Relaxed structures: P63/mmc InGaO3(0001) on R-3m Ba3V2O8(0001)

6 cells of InGaO3(0001) on 2 of Ba3V2O8(0001), with [01-10] along [1-210]; the film is strained by +0.0% and +0.0% in the plane and +0.1% along its normal. The learned potential PET-MAD placed the film on the substrate, for up to three pairs of terminations. DFT then relaxed up to 6 Å on each side of the interface, with the rest of the substrate held and the rest of the film rigid, and the same atoms of each slab alone.

The interface (18 Ba, 18 Ga, 18 In, 102 O and 12 V atoms), relaxed in r2SCAN+rVV10:
168
Lattice="5.7508 0 0 0 9.9606 0 0 0 56" pbc="T T F"
Ba 2.881 4.979 7.587
Ba 0.006 9.959 7.587
O 2.853 0.064 8.035
O 4.268 2.442 8.045
O 1.503 2.477 8.049
O 5.729 5.044 8.035
O 1.392 7.423 8.045
O 4.378 7.457 8.049
V 2.876 1.658 8.636
V 0.001 6.638 8.636
Ba 0.001 3.327 10.126
O 2.874 4.974 10.053
Ba 2.877 8.307 10.126
O 5.75 9.954 10.053
O 2.877 1.642 10.348
O 0.001 6.622 10.348
V 0 0 11.763
V 2.875 4.98 11.763
O 0 1.615 12.33
O 1.476 4.173 12.33
O 4.274 4.173 12.33
O 2.875 6.596 12.33
O 1.399 9.153 12.33
O 4.352 9.153 12.33
Ba 2.875 1.66 12.905
Ba 0 6.64 12.905
Ba 0 3.32 14.536
Ba 2.875 8.3 14.536
O 1.399 0.808 15.11
O 4.352 0.808 15.11
O 2.875 3.365 15.11
O 1.476 5.788 15.11
O 4.274 5.788 15.11
O 0 8.345 15.11
V 0 0 15.694
V 2.875 4.98 15.694
O 0 3.32 17.139
O 2.875 8.3 17.139
Ba 2.875 1.66 17.268
Ba 0 6.64 17.268
O 0 0 17.397
O 2.875 4.98 17.397
V 0 3.32 18.842
V 2.875 8.3 18.842
O 1.399 2.512 19.426
O 4.352 2.512 19.426
O 0 4.936 19.426
O 1.476 7.493 19.426
O 4.274 7.493 19.426
O 2.875 9.916 19.426
Ba 0 0 20
Ba 2.875 4.98 20
Ba 2.875 1.66 21.631
Ba 0 6.64 21.631
O 0 1.705 22.206
O 1.399 4.128 22.206
O 4.352 4.128 22.206
O 2.875 6.685 22.206
O 1.476 9.108 22.206
O 4.274 9.108 22.206
V 5.749 3.32 22.776
V 2.876 8.301 22.776
O 2.743 1.611 24.201
O 0.099 6.604 24.242
Ba 2.829 5.019 24.405
Ba 0.036 9.956 24.408
O 5.735 3.313 24.482
O 2.88 8.283 24.484
V 2.832 1.67 25.908
V 0.016 6.617 25.955
O 4.308 1.01 26.453
O 2.717 3.273 26.468
O 4.439 5.691 26.499
O 5.613 8.219 26.527
O 1.539 0.78 26.575
O 1.434 5.934 26.605
Ba 5.711 3.295 26.977
Ba 2.885 8.332 27.006
O 3.996 3.307 29.45
O 3.64 6.721 29.351
O 3.839 9.88 29.424
Ga 3.61 5.019 29.909
Ga 3.957 1.576 30.17
Ga 4.012 8.272 30.271
O 5.314 7.459 31.494
O 5.383 0.704 31.577
O 2.813 5.295 31.63
O 2.82 1.994 31.666
O 5.579 3.865 31.73
O 2.775 8.666 31.739
In 0.796 2.155 32.623
In 0.758 8.828 32.568
In 0.821 5.396 32.696
In 3.72 3.72 32.827
In 3.655 0.424 32.936
In 3.647 7.066 32.913
O 1.652 7.064 33.727
O 1.669 0.44 33.756
O 1.783 3.744 33.789
O 4.654 5.46 33.818
O 4.668 8.752 33.843
O 4.653 2.103 33.855
Ga 1.741 0.444 35.761
O 3.658 0.444 35.762
O 0.783 2.104 35.762
Ga 4.616 2.104 35.761
Ga 1.741 3.764 35.761
O 3.658 3.764 35.762
O 0.783 5.424 35.762
Ga 4.616 5.424 35.761
Ga 1.741 7.084 35.761
O 3.658 7.084 35.762
O 0.783 8.744 35.762
Ga 4.616 8.744 35.761
O 1.741 0.445 37.718
O 4.617 2.105 37.718
O 1.741 3.765 37.718
O 4.617 5.425 37.718
O 1.741 7.085 37.718
O 4.617 8.745 37.718
In 3.659 0.444 38.772
In 0.784 2.104 38.772
In 3.659 3.764 38.772
In 0.784 5.425 38.772
In 3.659 7.085 38.772
In 0.784 8.745 38.772
O 5.576 0.443 39.825
O 2.701 2.103 39.825
O 5.576 3.763 39.825
O 2.701 5.423 39.825
O 5.576 7.083 39.825
O 2.701 8.743 39.825
O 3.66 0.443 41.783
Ga 5.576 0.444 41.783
O 0.785 2.103 41.783
Ga 2.701 2.104 41.783
O 3.66 3.763 41.783
Ga 5.576 3.764 41.783
O 0.785 5.423 41.783
Ga 2.701 5.424 41.783
O 3.66 7.083 41.783
Ga 5.576 7.084 41.783
O 0.785 8.743 41.783
Ga 2.701 8.744 41.783
O 5.59 0.443 43.7
O 5.59 3.763 43.7
O 5.59 7.083 43.7
O 2.688 2.103 43.778
O 2.688 5.423 43.778
O 2.688 8.743 43.778
In 0.751 2.103 44.707
In 0.751 5.423 44.707
In 0.751 8.743 44.707
In 3.71 0.444 44.867
In 3.71 3.764 44.867
In 3.71 7.084 44.867
O 4.67 2.105 45.819
O 4.67 5.425 45.819
O 4.67 8.745 45.819
O 1.694 0.444 45.907
O 1.694 3.764 45.907
O 1.694 7.084 45.907
Ga 1.292 0.445 47.684
Ga 1.292 3.765 47.684
Ga 1.292 7.085 47.684
O 1.217 2.104 48.386
O 1.217 5.425 48.386
O 1.217 8.745 48.386

The strained slab of P63/mmc InGaO3(0001) alone (18 Ga, 18 In and 54 O atoms), relaxed in r2SCAN+rVV10:
90
Lattice="5.7508 0 0 0 9.9606 0 0 0 33.6" pbc="T T F"
O 3.208 0.446 7.209
O 3.208 3.766 7.209
O 3.208 7.087 7.209
Ga 3.143 2.106 7.906
Ga 3.143 5.426 7.906
Ga 3.143 8.747 7.906
O 5.483 0.447 9.747
O 2.712 2.107 9.671
O 5.483 3.767 9.747
O 2.712 5.427 9.671
O 5.483 7.088 9.747
O 2.712 8.747 9.671
In 0.697 2.107 10.707
In 0.697 5.428 10.707
In 0.697 8.747 10.707
In 3.655 0.447 10.873
In 3.655 3.767 10.873
In 3.655 7.087 10.873
O 1.715 0.447 11.799
O 1.715 3.767 11.799
O 1.716 7.088 11.799
O 4.57 2.107 11.876
O 4.57 5.427 11.876
O 4.57 8.748 11.876
Ga 1.709 0.448 13.793
O 3.626 0.448 13.794
O 0.751 2.108 13.794
Ga 4.584 2.108 13.793
Ga 1.709 3.768 13.793
O 3.626 3.768 13.794
O 0.751 5.428 13.794
Ga 4.584 5.428 13.793
Ga 1.709 7.088 13.793
O 3.626 7.088 13.794
O 0.751 8.748 13.794
Ga 4.584 8.749 13.793
O 1.709 0.449 15.749
O 4.584 2.109 15.749
O 1.709 3.769 15.749
O 4.584 5.429 15.749
O 1.709 7.09 15.749
O 4.584 8.75 15.749
In 3.627 0.449 16.803
In 0.751 2.109 16.803
In 3.627 3.769 16.803
In 0.751 5.429 16.803
In 3.627 7.089 16.803
In 0.751 8.749 16.803
O 5.544 0.447 17.857
O 2.669 2.107 17.857
O 5.544 3.767 17.857
O 2.669 5.427 17.857
O 5.544 7.088 17.857
O 2.669 8.748 17.857
O 3.628 0.447 19.814
Ga 5.544 0.448 19.814
O 0.752 2.107 19.814
Ga 2.669 2.108 19.814
O 3.628 3.767 19.814
Ga 5.544 3.768 19.814
O 0.752 5.428 19.814
Ga 2.669 5.428 19.814
O 3.628 7.088 19.814
Ga 5.544 7.088 19.814
O 0.752 8.748 19.814
Ga 2.669 8.749 19.814
O 5.558 0.447 21.732
O 5.558 3.767 21.732
O 5.558 7.088 21.732
O 2.656 2.107 21.81
O 2.656 5.427 21.81
O 2.656 8.748 21.81
In 0.719 2.107 22.739
In 0.719 5.427 22.739
In 0.719 8.747 22.739
In 3.678 0.448 22.898
In 3.678 3.768 22.898
In 3.678 7.088 22.898
O 1.661 0.448 23.939
O 4.638 2.109 23.851
O 1.661 3.768 23.939
O 4.638 5.429 23.851
O 1.661 7.088 23.939
O 4.638 8.749 23.851
Ga 1.26 0.449 25.716
Ga 1.26 3.769 25.716
Ga 1.26 7.089 25.716
O 1.185 2.109 26.417
O 1.185 5.429 26.417
O 1.185 8.749 26.417
